Relaxed surfaces of TiNb2NiCo2Si3 (Pnma)

Miller indices refer to the conventional cell with roughly a = 6.2 Å, b = 10.9 Å, c = 7.0 Å. A slab's termination, or an adsorbate's site, needn't be the most stable one. Unless it was free, the lattice is the bulk crystal's, which may come from another functional.

A (011) slab (16 Co, 16 Nb, 8 Ni, 24 Si and 8 Ti atoms), relaxed in r2SCAN with the first 24 atoms held:
72
Lattice="6.1882 0 0 0 12.9526 0 0 0 25.3952" pbc="T T F"
Ti 2.992 1.1 11.339
Ti 0.102 7.576 11.339
Si 1.689 3.362 11.502
Si 1.405 9.839 11.502
Co 2.237 5.583 11.624
Co 0.858 12.059 11.624
Co 3.952 3.594 11.833
Co 5.331 10.071 11.833
Si 4.499 5.814 11.955
Si 4.783 12.291 11.955
Ti 6.086 1.601 12.119
Ti 3.196 8.077 12.119
Nb 0.136 4.5 13.276
Nb 2.958 10.976 13.276
Si 1.689 0.305 13.463
Si 1.405 6.782 13.463
Ni 2.21 2.519 13.551
Ni 0.884 8.995 13.551
Co 3.952 0.51 13.812
Si 4.502 2.71 13.848
Co 5.331 6.986 13.812
Si 4.78 9.186 13.848
Nb 3.23 5.033 14.107
Nb 6.052 11.509 14.107
Si 1.44 3.047 7.485
Si 1.655 9.523 7.485
Nb 0.101 0.848 7.611
Nb 2.993 7.325 7.611
Ni 0.91 5.229 7.855
Si 4.797 5.462 7.858
Ni 2.184 11.706 7.855
Si 4.485 11.938 7.858
Co 5.407 3.228 8.019
Co 3.875 9.704 8.019
Nb 3.236 1.277 8.253
Nb 6.046 7.753 8.253
Nb 2.996 4.13 9.288
Nb 0.098 10.607 9.288
Si 1.678 6.472 9.649
Si 1.416 12.948 9.649
Co 0.864 2.185 9.651
Co 2.23 8.662 9.651
Ni 5.306 0.168 9.928
Ni 3.977 6.644 9.928
Si 4.78 2.376 10
Si 4.502 8.853 10
Nb 6.045 4.678 10.183
Nb 3.238 11.154 10.183
Nb 0.14 1.401 15.269
Nb 2.954 7.878 15.269
Si 1.411 3.781 15.5
Co 0.882 5.99 15.537
Si 1.683 10.257 15.5
Co 2.212 12.466 15.537
Ni 5.288 3.917 15.754
Si 4.828 6.144 15.825
Ni 3.994 10.393 15.754
Si 4.454 12.62 15.825
Nb 3.199 1.991 16.175
Nb 6.084 8.467 16.175
Ti 3.023 4.965 17.157
Ti 0.072 11.442 17.157
Co 0.757 2.865 17.415
Co 2.337 9.341 17.415
Co 5.297 0.992 17.464
Co 3.985 7.468 17.464
Si 1.389 0.658 17.595
Si 1.705 7.134 17.595
Ti 0.078 5.179 17.729
Ti 3.016 11.655 17.729
Si 4.718 3.143 17.977
Si 4.565 9.619 17.977

A (011) slab (16 Co, 16 Nb, 8 Ni, 24 Si and 8 Ti atoms), relaxed in r2SCAN:
72
Lattice="6.1882 0 0 0 12.9526 0 0 0 25.4233" pbc="T T F"
Si 1.658 6.417 7.483
Si 1.436 12.893 7.483
Nb 3.008 4.177 7.633
Nb 0.086 10.653 7.633
Co 0.94 2.138 7.919
Si 4.824 2.381 7.89
Co 2.154 8.614 7.919
Si 4.458 8.858 7.89
Ni 5.401 0.195 7.992
Ni 3.881 6.672 7.992
Nb 6.067 4.654 8.249
Nb 3.215 11.13 8.249
Ti 2.964 1.086 9.271
Ti 0.13 7.562 9.271
Si 1.678 3.396 9.637
Si 1.416 9.872 9.637
Co 2.218 5.596 9.671
Co 0.877 12.072 9.671
Co 3.944 3.581 9.87
Co 5.338 10.057 9.87
Si 4.495 5.812 9.954
Si 4.788 12.289 9.954
Ti 6.059 1.631 10.142
Ti 3.223 8.107 10.142
Nb 0.103 4.527 11.319
Nb 2.991 11.003 11.319
Si 1.701 0.325 11.5
Si 1.393 6.802 11.5
Ni 2.211 2.512 11.604
Ni 0.883 8.988 11.604
Co 3.967 0.51 11.835
Co 5.316 6.986 11.835
Si 4.502 2.715 11.915
Si 4.781 9.192 11.915
Nb 3.224 5.046 12.125
Nb 6.059 11.522 12.125
Nb 0.13 1.431 13.298
Nb 2.964 7.907 13.298
Si 1.408 3.761 13.508
Si 1.686 10.237 13.508
Co 0.873 5.966 13.588
Co 2.221 12.443 13.588
Ni 5.305 3.964 13.82
Ni 3.977 10.441 13.82
Si 4.795 6.151 13.923
Si 4.487 12.627 13.923
Nb 3.197 1.949 14.105
Nb 6.085 8.426 14.105
Ti 2.965 4.845 15.282
Ti 0.129 11.321 15.282
Si 1.401 0.664 15.469
Si 1.694 7.14 15.469
Co 0.85 2.896 15.553
Co 2.244 9.372 15.553
Co 5.312 0.881 15.752
Si 4.772 3.08 15.786
Co 3.971 7.357 15.752
Si 4.51 9.557 15.786
Ti 6.059 5.39 16.152
Ti 3.224 11.866 16.152
Nb 2.973 1.822 17.174
Nb 0.121 8.299 17.174
Ni 2.307 6.281 17.431
Ni 0.787 12.757 17.431
Si 1.73 4.095 17.533
Co 4.034 4.338 17.505
Si 1.364 10.571 17.533
Co 5.248 10.814 17.505
Nb 6.102 2.299 17.79
Nb 3.18 8.775 17.79
Si 4.752 0.059 17.94
Si 4.53 6.535 17.94

A (101) slab (24 Co, 24 Nb, 12 Ni, 36 Si and 12 Ti atoms), relaxed in r2SCAN:
108
Lattice="9.3381 0 0 0 10.9025 0 0 0 27.2826" pbc="T T F"
Si 2.494 6.312 7.326
Si 2.494 10.042 7.326
Si 2.446 2.726 7.438
Nb 0.52 0.924 7.601
Nb 0.52 4.527 7.601
Ti 0.562 8.177 7.725
Ti 5.165 2.726 7.765
Nb 5.143 6.294 7.761
Nb 5.143 10.06 7.761
Si 8.089 2.726 8.149
Co 6.854 0.897 8.213
Co 6.854 4.554 8.213
Ni 6.923 8.177 8.196
Si 8.157 6.349 8.298
Si 8.157 10.004 8.298
Ni 2.981 8.177 8.59
Co 2.966 0.91 8.657
Co 2.966 4.541 8.657
Co 1.148 6.342 9.296
Co 1.148 10.012 9.296
Ni 1.186 2.726 9.427
Si 5.099 0.936 9.584
Si 5.099 4.515 9.584
Si 5.17 8.177 9.559
Ni 6.469 2.726 9.995
Co 6.468 6.338 9.99
Co 6.468 10.016 9.99
Nb 8.483 0.902 10.343
Nb 8.483 4.55 10.343
Ti 8.408 8.177 10.349
Si 1.684 8.177 10.548
Si 1.762 0.905 10.623
Ti 3.629 2.726 10.608
Si 1.762 4.547 10.623
Nb 3.63 6.38 10.589
Nb 3.63 9.974 10.589
Si 7.593 6.355 12.026
Si 7.593 9.999 12.026
Nb 5.708 0.915 12.095
Si 7.66 2.726 12.066
Nb 5.708 4.537 12.095
Ti 5.705 8.177 12.102
Nb 0.849 6.355 12.237
Nb 0.849 9.999 12.237
Ti 0.895 2.726 12.259
Co 2.843 0.898 12.706
Co 2.843 4.553 12.706
Ni 2.885 8.177 12.695
Si 4.134 2.726 13.126
Si 4.183 6.359 13.147
Si 4.183 9.995 13.147
Ni 8.179 8.177 13.24
Co 8.198 0.902 13.289
Co 8.198 4.55 13.289
Ni 6.396 2.726 14.043
Co 6.377 6.353 13.994
Co 6.377 10.001 13.994
Si 1.054 0.908 14.135
Si 1.054 4.544 14.135
Si 1.103 8.177 14.156
Ni 2.352 2.726 14.587
Co 2.394 6.35 14.577
Co 2.394 10.004 14.577
Nb 4.388 0.904 15.046
Nb 4.388 4.548 15.046
Ti 4.342 8.177 15.023
Ti 8.87 2.726 15.181
Nb 8.867 6.366 15.188
Si 6.915 8.177 15.217
Nb 8.867 9.988 15.188
Si 6.983 0.904 15.256
Si 6.983 4.548 15.256
Nb 1.607 0.929 16.694
Si 3.554 2.726 16.735
Nb 1.607 4.522 16.694
Si 3.475 6.356 16.66
Ti 1.608 8.177 16.675
Si 3.475 9.998 16.66
Ti 6.168 2.726 16.933
Nb 6.093 6.353 16.939
Nb 6.093 10.001 16.939
Co 8.107 0.887 17.293
Co 8.107 4.564 17.293
Ni 8.106 8.177 17.288
Si 0.067 2.726 17.723
Si 0.138 6.387 17.698
Si 0.138 9.967 17.698
Ni 4.051 8.177 17.856
Co 4.089 0.891 17.987
Co 4.089 4.56 17.987
Co 2.272 6.361 18.625
Co 2.272 9.992 18.625
Ni 2.256 2.726 18.692
Si 6.418 0.898 18.985
Si 6.418 4.553 18.985
Ni 7.652 2.726 19.087
Co 7.721 6.348 19.069
Si 6.486 8.177 19.133
Co 7.721 10.005 19.069
Nb 0.094 0.843 19.521
Nb 0.094 4.608 19.521
Ti 0.072 8.177 19.517
Ti 4.675 2.726 19.557
Nb 4.717 6.375 19.682
Nb 4.717 9.979 19.682
Si 2.791 8.177 19.844
Si 2.743 0.861 19.956
Si 2.743 4.59 19.956

A (121) slab (24 Co, 24 Nb, 12 Ni, 36 Si and 12 Ti atoms), relaxed in r2SCAN:
108
Lattice="9.3381 0 0 -1.1363 14.3098 0 0 0 25.0982" pbc="T T F"
Co 0.973 2.843 7.533
Si 7.089 12.572 7.495
Si 6.461 7.703 7.701
Co 7.355 5.6 7.868
Si 0.664 9.951 7.854
Nb 7.432 10.069 7.86
Nb 7.963 2.844 8.047
Si 0.203 4.911 8.018
Ti 0.508 0.254 8.097
Ti -0.326 7.577 8.141
Co -0.09 12.116 8.143
Ni 5.965 14.299 8.382
Si 3.041 6.93 8.631
Co 5.331 11.641 8.679
Ni 1.81 13.933 8.776
Si 2.466 1.818 8.856
Si 5.821 4.146 8.871
Nb 3.149 4.347 8.926
Nb 4.602 9.073 9.057
Nb 2.489 11.34 9.118
Nb 5.05 1.738 9.203
Ni 5.242 6.351 9.164
Si 4.043 13.426 9.193
Co 1.751 8.605 9.437
Ni 1.191 5.986 9.754
Si 8.228 1.121 9.908
Co 7.075 8.143 9.929
Nb 0.468 3.203 10.138
Ti 7.776 5.512 10.098
Ti 7.287 12.808 10.112
Si 6.485 10.341 10.21
Si 0.55 12.721 10.197
Nb -0.26 10.242 10.331
Co 1.121 0.61 10.457
Co 6.903 2.823 10.649
Si -0.051 7.642 10.638
Co 6.434 0.175 10.926
Co 2.963 2.4 11.05
Si 3.039 9.677 11.04
Nb 3.239 7.059 11.251
Ti 4.548 11.776 11.296
Nb 2.514 14.075 11.344
Ti 4.981 4.461 11.393
Si 2.403 4.586 11.367
Si 5.834 6.882 11.372
Co 5.23 9.087 11.618
Si 5.125 1.867 11.781
Ni 1.756 11.345 11.854
Si 8.247 3.925 12.123
Co 1.269 8.743 12.114
Ni 7.04 11 12.269
Nb 8.503 1.302 12.467
Nb 7.71 8.331 12.547
Si 6.406 13.168 12.509
Si 1.796 1.142 12.59
Nb 0.491 5.978 12.551
Nb -0.301 13.008 12.631
Ni 1.161 3.31 12.829
Co 6.933 5.567 12.984
Si -0.045 10.385 12.975
Ni 6.445 2.965 13.244
Si 3.076 12.443 13.317
Co 2.972 5.222 13.48
Si 2.368 7.428 13.726
Si 5.799 9.724 13.731
Ti 3.221 9.848 13.705
Nb 5.688 0.235 13.754
Ti 3.654 2.533 13.802
Nb 4.963 7.251 13.847
Co 5.239 11.91 14.048
Si 5.162 4.633 14.058
Co 1.768 14.135 14.173
Co 1.299 11.487 14.449
Si 8.253 6.668 14.46
Co 7.081 13.7 14.641
Nb 8.462 4.067 14.768
Si 7.651 1.588 14.901
Si 1.716 3.969 14.888
Ti 0.915 1.502 14.986
Ti 0.426 8.798 15.001
Nb 7.734 11.107 14.96
Co 1.127 6.167 15.17
Si -0.026 13.188 15.19
Ni 7.011 8.324 15.344
Co 6.451 5.705 15.661
Si 4.159 0.884 15.905
Ni 2.959 7.958 15.934
Nb 3.152 12.572 15.895
Nb 5.712 2.97 15.981
Nb 3.599 5.237 16.041
Nb 5.052 9.963 16.172
Si 2.381 10.164 16.227
Si 5.736 12.491 16.242
Ni 6.391 0.377 16.323
Co 2.871 2.668 16.419
Si 5.16 7.379 16.467
Ni 2.237 0.011 16.717
Co 8.291 2.194 16.955
Ti 8.527 6.732 16.957
Ti 7.694 14.056 17.001
Si 7.998 9.399 17.08
Nb 0.239 11.465 17.051
Nb 0.77 4.241 17.238
Si 7.538 4.359 17.244
Co 0.847 8.71 17.23
Si 1.741 6.607 17.397
Si 1.113 1.738 17.603
Co 7.228 11.467 17.566

A (111) slab (24 Co, 24 Nb, 12 Ni, 36 Si and 12 Ti atoms), relaxed in r2SCAN:
108
Lattice="9.3381 0 0 4.1009 11.8465 0 0 0 28.2812" pbc="T T F"
Si 3.022 8.592 7.715
Ti 4.696 10.631 7.802
Si 2.498 0.694 7.996
Ni 11.178 10.41 8.114
Nb 5.153 0.577 8.405
Co 5.176 8.403 8.473
Ni 7.065 10.358 8.537
Si 8.112 0.365 8.803
Si 5.908 6.245 8.837
Nb 3.341 6.348 8.832
Nb 9.866 2.257 8.933
Co 10.556 8.067 9.069
Si 9.257 9.932 9.111
Si 2.479 4.02 9.442
Co 6.868 2.032 9.499
Nb 7.719 7.945 9.628
Ti 5.092 3.976 9.73
Co 5.184 11.804 9.801
Co 2.944 1.855 9.896
Ti 12.509 9.762 10.133
Si 8.155 3.708 10.234
Nb 9.855 5.707 10.198
Si 5.784 9.623 10.247
Co 10.54 11.505 10.401
Si 5.089 1.567 10.741
Co 6.954 5.524 10.794
Si 11.67 7.381 10.935
Nb 7.759 11.257 10.939
Nb 4.934 7.306 11.097
Ni 1.171 3.258 11.302
Nb 8.47 1.187 11.443
Co 2.949 5.22 11.376
Ti 9.779 9.077 11.603
Si 1.773 1.105 11.712
Ni 6.457 3.067 11.814
Si 8.321 6.96 11.933
Si 5.154 4.912 12.131
Ni 6.996 8.801 12.213
Si 11.667 10.739 12.326
Ti 3.619 2.857 12.382
Nb 4.937 10.648 12.497
Co 10.474 6.597 12.694
Ni 12.275 8.591 12.727
Nb 8.489 4.517 12.873
Nb 5.692 0.554 13.048
Si 1.737 4.458 13.175
Co 6.505 6.39 13.22
Si 8.283 10.304 13.329
Co 2.84 0.283 13.624
Si 5.219 8.223 13.577
Si 7.647 2.212 13.74
Nb 3.632 6.153 13.825
Ti 0.884 2.132 13.915
Co 10.472 9.971 14.118
Co 8.204 0.062 14.164
Ti 8.455 7.902 14.366
Nb 5.706 3.881 14.456
Si 11.029 7.821 14.542
Si 4.119 1.811 14.705
Co 6.498 9.751 14.657
Si 5.156 11.576 14.953
Co 2.833 3.644 15.061
Si 7.601 5.576 15.107
Nb 3.646 9.479 15.233
Nb 10.187 5.517 15.409
Ni 6.402 1.442 15.554
Co 8.202 3.437 15.587
Nb 8.502 11.232 15.784
Ti 5.719 7.177 15.899
Si 11.11 11.141 15.956
Ni 2.342 1.232 16.068
Si 4.184 5.122 16.15
Si 10.355 3.074 16.348
Ni 2.881 6.967 16.468
Si 7.565 8.929 16.569
Ti 8.897 0.956 16.678
Nb 10.206 8.847 16.839
Co 6.389 4.814 16.905
Ni 8.167 6.776 16.979
Nb 4.404 2.727 17.184
Si 7.007 2.653 17.346
Nb 5.68 10.623 17.342
Co 2.384 4.51 17.487
Si 4.249 8.467 17.54
Co 12.237 10.376 17.881
Si 3.554 0.41 18.034
Si 10.521 6.325 18.048
Ti 6.167 0.271 18.149
Nb 8.821 4.327 18.083
Co 6.394 8.179 18.386
Co 8.255 10.077 18.48
Ti 4.246 6.057 18.551
Nb 1.619 2.088 18.654
Si 6.859 6.014 18.839
Co 11.808 8.002 18.783
Si 0.081 0.102 19.171
Co 8.121 1.966 19.212
Nb 8.81 7.777 19.349
Nb 5.997 3.685 19.449
Si 3.43 3.789 19.444
Si 10.564 9.669 19.478
Ni 6.374 11.522 19.744
Co 4.162 1.63 19.808
Nb 4.185 9.456 19.877
Ni 11.599 11.471 20.167
Si 6.841 9.34 20.285
Ti 8.743 11.249 20.48
Si 6.316 1.442 20.566

A (010) slab (8 Co, 8 Nb, 4 Ni, 12 Si and 4 Ti atoms), relaxed in r2SCAN with the first 12 atoms held:
36
Lattice="6.1882 0 0 0 6.9932 0 0 0 23.8671" pbc="T T F"
Nb 0.136 1.255 11.026
Nb 3.23 2.242 11.026
Co 0.858 3.945 11.009
Si 4.783 4.349 11.025
Si 1.689 6.141 11.025
Co 3.952 6.545 11.009
Ni 2.21 0.416 12.841
Si 4.502 0.77 12.841
Si 1.408 2.727 12.841
Ni 5.304 3.081 12.841
Ti 2.992 4.781 12.841
Ti 6.086 5.708 12.841
Si 4.771 4.208 7.275
Si 1.677 6.282 7.275
Ni 0.857 3.984 7.482
Ni 3.951 6.506 7.482
Ti 0.097 1.376 7.556
Ti 3.191 2.12 7.556
Co 2.218 0.499 9.217
Si 4.504 0.777 9.23
Si 1.409 2.719 9.23
Co 5.312 2.997 9.217
Nb 3.004 4.786 9.158
Nb 6.098 5.704 9.158
Si 4.77 4.306 14.634
Si 1.676 6.183 14.634
Co 0.873 3.968 14.659
Co 3.967 6.521 14.659
Nb 0.102 1.288 14.774
Nb 3.196 2.208 14.774
Co 2.226 0.542 16.326
Co 5.32 2.954 16.326
Nb 3.048 4.978 16.416
Nb 6.142 5.512 16.416
Si 4.503 0.628 16.644
Si 1.409 2.868 16.644

A (120) slab (24 Co, 24 Nb, 12 Ni, 36 Si and 12 Ti atoms), relaxed in r2SCAN with the first 42 atoms held:
108
Lattice="6.9932 0 0 0 16.4936 0 0 0 27.577" pbc="T T F"
Co 3.048 5.877 11.516
Ti 2.212 8.69 11.48
Si 2.644 11.235 11.659
Si 6.141 2.775 11.847
Nb 5.738 5.347 12.006
Ni 6.577 8.104 11.997
Co 0.449 10.621 12.221
Nb 1.255 13.39 12.186
Si 0.77 15.957 12.344
Si 4.266 7.502 12.528
Nb 4.751 10.069 12.685
Co 3.945 12.837 12.65
Nb 2.242 1.618 12.865
Ni 3.081 15.355 12.874
Si 2.644 4.191 13.024
Si 6.141 12.224 13.212
Co 6.545 1.088 13.355
Ti 5.708 14.769 13.391
Ti 1.285 6.368 13.526
Co 0.449 3.556 13.562
Si 0.852 8.913 13.704
Si 4.349 0.453 13.892
Ni 3.913 5.782 14.042
Nb 4.751 3.025 14.051
Nb 2.242 11.068 14.231
Co 3.048 8.3 14.266
Si 2.727 13.636 14.389
Si 6.224 5.18 14.573
Nb 5.738 7.747 14.73
Co 6.545 10.516 14.695
Ni 0.416 13.033 14.919
Nb 1.255 15.79 14.91
Si 0.852 1.869 15.069
Si 4.349 9.902 15.257
Ti 4.781 12.447 15.436
Co 3.945 15.26 15.4
Co 3.048 1.234 15.607
Ti 2.212 4.047 15.571
Si 2.644 6.591 15.749
Si 6.141 14.625 15.937
Nb 5.738 0.704 16.097
Ni 6.577 3.46 16.088
Si 2.699 15.964 7.489
Ti 2.205 13.529 7.65
Ni 6.503 12.895 8.081
Nb 1.328 1.554 8.215
Si 0.803 4.094 8.227
Co 0.555 15.307 8.231
Si 4.322 12.156 8.351
Nb 4.762 14.767 8.645
Co 3.927 1.01 8.683
Si 6.128 0.439 8.942
Ni 3.025 3.506 8.871
Nb 2.166 6.258 8.873
Si 2.625 8.767 8.871
Ti 5.643 2.952 9.343
Co 6.58 5.709 9.369
Ti 1.297 11 9.519
Co 0.5 8.189 9.57
Si 4.361 5.156 9.665
Si 0.803 13.55 9.693
Ni 3.877 10.419 9.869
Nb 4.786 7.671 9.991
Co 3.015 12.907 10.11
Nb 2.228 15.723 10.138
Si 2.723 1.808 10.361
Si 6.171 9.842 10.362
Nb 5.677 12.361 10.641
Co 6.507 15.193 10.608
Ni 0.388 1.178 10.814
Nb 1.254 3.944 10.851
Si 0.857 6.511 11.038
Si 4.318 14.528 11.17
Ti 4.81 0.582 11.309
Co 3.974 3.441 11.316
Co 0.473 5.944 16.298
Nb 1.297 8.754 16.273
Si 0.77 11.32 16.419
Si 4.266 2.854 16.583
Nb 4.764 5.422 16.773
Co 3.941 8.214 16.801
Ni 3.042 10.681 16.952
Nb 2.192 13.504 17.018
Si 6.184 7.575 17.24
Si 2.69 16.014 17.251
Ti 5.701 10.143 17.476
Co 6.551 12.957 17.453
Ti 1.378 1.71 17.568
Co 0.425 15.464 17.658
Si 0.862 4.219 17.921
Si 4.336 12.317 17.876
Ni 3.997 1.164 18.079
Nb 4.888 14.878 18.2
Co 3.083 3.683 18.281
Nb 2.201 6.385 18.294
Si 6.209 0.634 18.714
Nb 5.662 3.152 18.724
Co 6.495 5.879 18.7
Si 2.584 8.934 18.665
Ni 0.36 8.39 18.946
Nb 1.213 11.189 18.954
Ti 4.774 7.81 19.322
Co 4.043 10.527 19.319
Si 0.706 13.832 19.274
Si 4.328 5.292 19.415
Co 2.895 12.921 19.44
Nb 5.644 12.376 19.993
Si 6.15 9.921 20.104

A (110) slab (16 Co, 16 Nb, 8 Ni, 24 Si and 8 Ti atoms), relaxed in r2SCAN with the first 28 atoms held:
72
Lattice="6.9932 0 0 0 12.5362 0 0 0 25.3069" pbc="T T F"
Co 3.945 8.149 10.7
Ti 5.708 10.216 10.77
Ti 2.212 3.847 10.948
Co 0.449 5.914 11.017
Si 0.852 1.625 11.184
Si 6.141 7.753 11.431
Ni 6.577 3.461 11.627
Nb 4.751 5.544 11.636
Co 3.048 1.2 11.899
Nb 1.255 11.677 11.873
Si 2.727 9.471 12.083
Si 4.266 3.065 12.325
Nb 5.738 0.859 12.535
Co 3.945 11.336 12.509
Nb 2.242 6.993 12.772
Ni 0.416 9.075 12.781
Si 0.852 4.784 12.977
Si 6.141 10.911 13.224
Co 6.545 6.622 13.391
Ti 4.781 8.689 13.461
Ti 1.285 2.32 13.638
Co 3.048 4.387 13.708
Si 2.644 0.098 13.875
Si 4.349 6.225 14.122
Ni 3.913 1.934 14.318
Nb 5.738 4.016 14.327
Nb 2.242 10.15 14.564
Co 0.449 12.209 14.59
Si 0.819 7.734 7.537
Nb 2.086 9.95 7.51
Ni 0.508 11.934 7.524
Si 6.518 1.379 7.813
Co 6.561 9.615 8.143
Ti 5.096 11.708 8.217
Ti 1.298 5.41 8.424
Co 2.981 7.438 8.404
Si 2.626 3.151 8.462
Si 4.334 9.263 8.583
Ni 3.87 4.975 9.007
Nb 5.671 7.088 8.974
Nb 2.183 0.706 9.16
Co 0.466 2.771 9.237
Si 6.137 4.601 9.508
Si 0.81 10.986 9.46
Nb 4.77 2.358 9.764
Co 6.526 0.306 9.868
Nb 1.265 8.507 10.087
Ni 3.114 10.585 10.071
Si 2.662 6.315 10.333
Si 4.3 12.451 10.529
Si 0.725 7.941 14.794
Si 6.215 1.524 14.97
Co 6.563 9.842 15.227
Nb 4.748 11.887 15.195
Ni 3.082 7.586 15.379
Nb 1.279 5.5 15.569
Si 2.628 3.272 15.783
Si 4.382 9.404 15.816
Co 3.97 5.09 16.072
Ti 5.642 7.172 16.23
Ti 2.138 0.785 16.287
Co 0.427 2.846 16.276
Si 0.876 11.116 16.731
Ni 6.523 0.404 16.922
Nb 4.811 2.474 16.903
Si 6.154 4.702 16.851
Nb 1.422 8.629 17.182
Co 3.106 10.738 17.154
Si 3.007 6.523 17.461
Si 4.318 0.079 17.735
Co 3.992 8.51 17.753
Nb 5.629 10.342 17.81

A (001) slab (16 Co, 16 Nb, 8 Ni, 24 Si and 8 Ti atoms), relaxed in r2SCAN:
72
Lattice="6.1882 0 0 0 10.9025 0 0 0 27.9343" pbc="T T F"
Ni 0.873 8.177 7.637
Co 0.93 0.88 7.65
Si 4.738 0.95 7.735
Si 4.738 4.501 7.735
Co 0.93 4.571 7.65
Si 4.709 8.177 7.781
Ti 2.943 2.726 8.298
Nb 2.94 6.309 8.262
Nb 2.94 10.045 8.262
Ti 6.037 2.726 9.128
Nb 6.012 6.311 9.136
Nb 6.012 10.042 9.136
Si 1.697 0.921 9.713
Si 1.697 4.53 9.713
Si 1.686 8.177 9.724
Co 3.948 0.893 10.026
Co 3.948 4.558 10.026
Ni 3.956 8.177 10.075
Ni 2.222 2.726 10.917
Co 2.241 6.352 10.896
Co 2.241 10.002 10.896
Si 4.509 2.726 11.244
Si 4.506 6.361 11.306
Si 4.506 9.993 11.306
Nb 0.125 0.917 11.74
Nb 0.125 4.534 11.74
Ti 0.104 8.177 11.746
Nb 3.234 0.907 12.72
Nb 3.234 4.545 12.72
Ti 3.203 8.177 12.683
Si 1.405 6.361 13.106
Si 1.405 9.993 13.106
Si 1.406 2.726 13.202
Co 5.329 6.346 13.509
Co 5.329 10.008 13.509
Ni 5.298 2.726 13.56
Co 0.859 0.895 14.426
Co 0.859 4.556 14.426
Ni 0.89 8.177 14.374
Si 4.782 8.177 14.732
Si 4.784 0.909 14.828
Si 4.784 4.542 14.828
Nb 2.954 6.358 15.214
Nb 2.954 9.996 15.214
Ti 2.985 2.726 15.252
Ti 6.084 2.726 16.188
Nb 6.064 6.368 16.194
Nb 6.064 9.985 16.194
Si 1.682 0.91 16.628
Si 1.682 4.542 16.628
Si 1.679 8.177 16.691
Co 3.947 0.9 17.039
Co 3.947 4.551 17.039
Ni 3.966 8.177 17.017
Ni 2.232 2.726 17.86
Co 2.24 6.345 17.908
Co 2.24 10.009 17.908
Si 4.503 2.726 18.21
Si 4.491 6.373 18.221
Si 4.491 9.981 18.221
Nb 0.176 0.86 18.799
Nb 0.176 4.591 18.799
Ti 0.152 8.177 18.806
Ti 3.245 8.177 19.636
Nb 3.249 0.858 19.672
Nb 3.249 4.594 19.672
Si 1.479 2.726 20.153
Si 1.45 6.402 20.2
Si 1.45 9.952 20.2
Ni 5.315 2.726 20.297
Co 5.258 6.332 20.284
Co 5.258 10.022 20.284

A (100) slab (16 Co, 16 Nb, 8 Ni, 24 Si and 8 Ti atoms), relaxed in r2SCAN with the first 27 atoms held:
72
Lattice="6.9932 0 0 0 10.9025 0 0 0 26.4349" pbc="T T F"
Si 2.644 0.91 11.031
Si 2.644 4.542 11.031
Si 2.727 8.177 11.034
Si 6.224 2.726 11.313
Si 6.141 6.361 11.316
Si 6.141 9.993 11.316
Ni 0.416 8.177 11.837
Co 0.449 0.893 11.863
Co 0.449 4.558 11.863
Nb 4.751 0.91 12.585
Nb 4.751 4.541 12.585
Ti 4.781 8.177 12.619
Ti 2.212 2.726 12.823
Nb 2.242 6.361 12.857
Nb 2.242 9.992 12.857
Ni 6.577 2.726 13.604
Co 6.545 6.345 13.578
Co 6.545 10.009 13.578
Si 0.852 0.91 14.126
Si 0.852 4.542 14.126
Si 0.77 8.177 14.129
Si 4.266 2.726 14.407
Si 4.349 6.361 14.41
Si 4.349 9.993 14.41
Ni 3.081 8.177 14.931
Co 3.048 0.893 14.957
Co 3.048 4.558 14.957
Ni 6.535 2.726 7.735
Co 6.531 6.328 7.745
Co 6.531 10.025 7.745
Si 0.99 0.919 7.803
Si 0.99 4.533 7.803
Si 0.869 8.177 7.828
Si 4.148 2.726 8.214
Si 4.207 6.351 8.213
Si 4.207 10.003 8.213
Co 3.034 0.897 8.85
Co 3.034 4.554 8.85
Ni 3.048 8.177 8.821
Nb 5.718 0.901 9.426
Nb 5.718 4.55 9.426
Ti 5.666 8.177 9.458
Ti 1.306 2.726 9.684
Nb 1.258 6.342 9.701
Nb 1.258 10.012 9.701
Co 3.947 6.347 10.521
Co 3.947 10.007 10.521
Ni 3.92 2.726 10.556
Nb 5.753 0.914 15.733
Nb 5.753 4.537 15.733
Ti 5.715 8.177 15.75
Ti 1.255 2.726 15.919
Nb 1.255 6.338 15.942
Nb 1.255 10.015 15.942
Ni 3.918 2.726 16.684
Co 3.948 6.376 16.676
Co 3.948 9.978 16.676
Si 2.731 0.924 17.176
Si 2.731 4.527 17.176
Si 2.688 8.177 17.21
Si 6.215 2.726 17.724
Si 6.158 6.361 17.671
Si 6.158 9.992 17.671
Ni 0.443 8.177 17.95
Co 0.544 0.901 17.97
Co 0.544 4.551 17.97
Nb 4.746 0.902 18.695
Nb 4.746 4.549 18.695
Ti 4.675 8.177 18.695
Ti 1.86 2.726 18.795
Nb 1.973 6.291 18.821
Nb 1.973 10.062 18.821
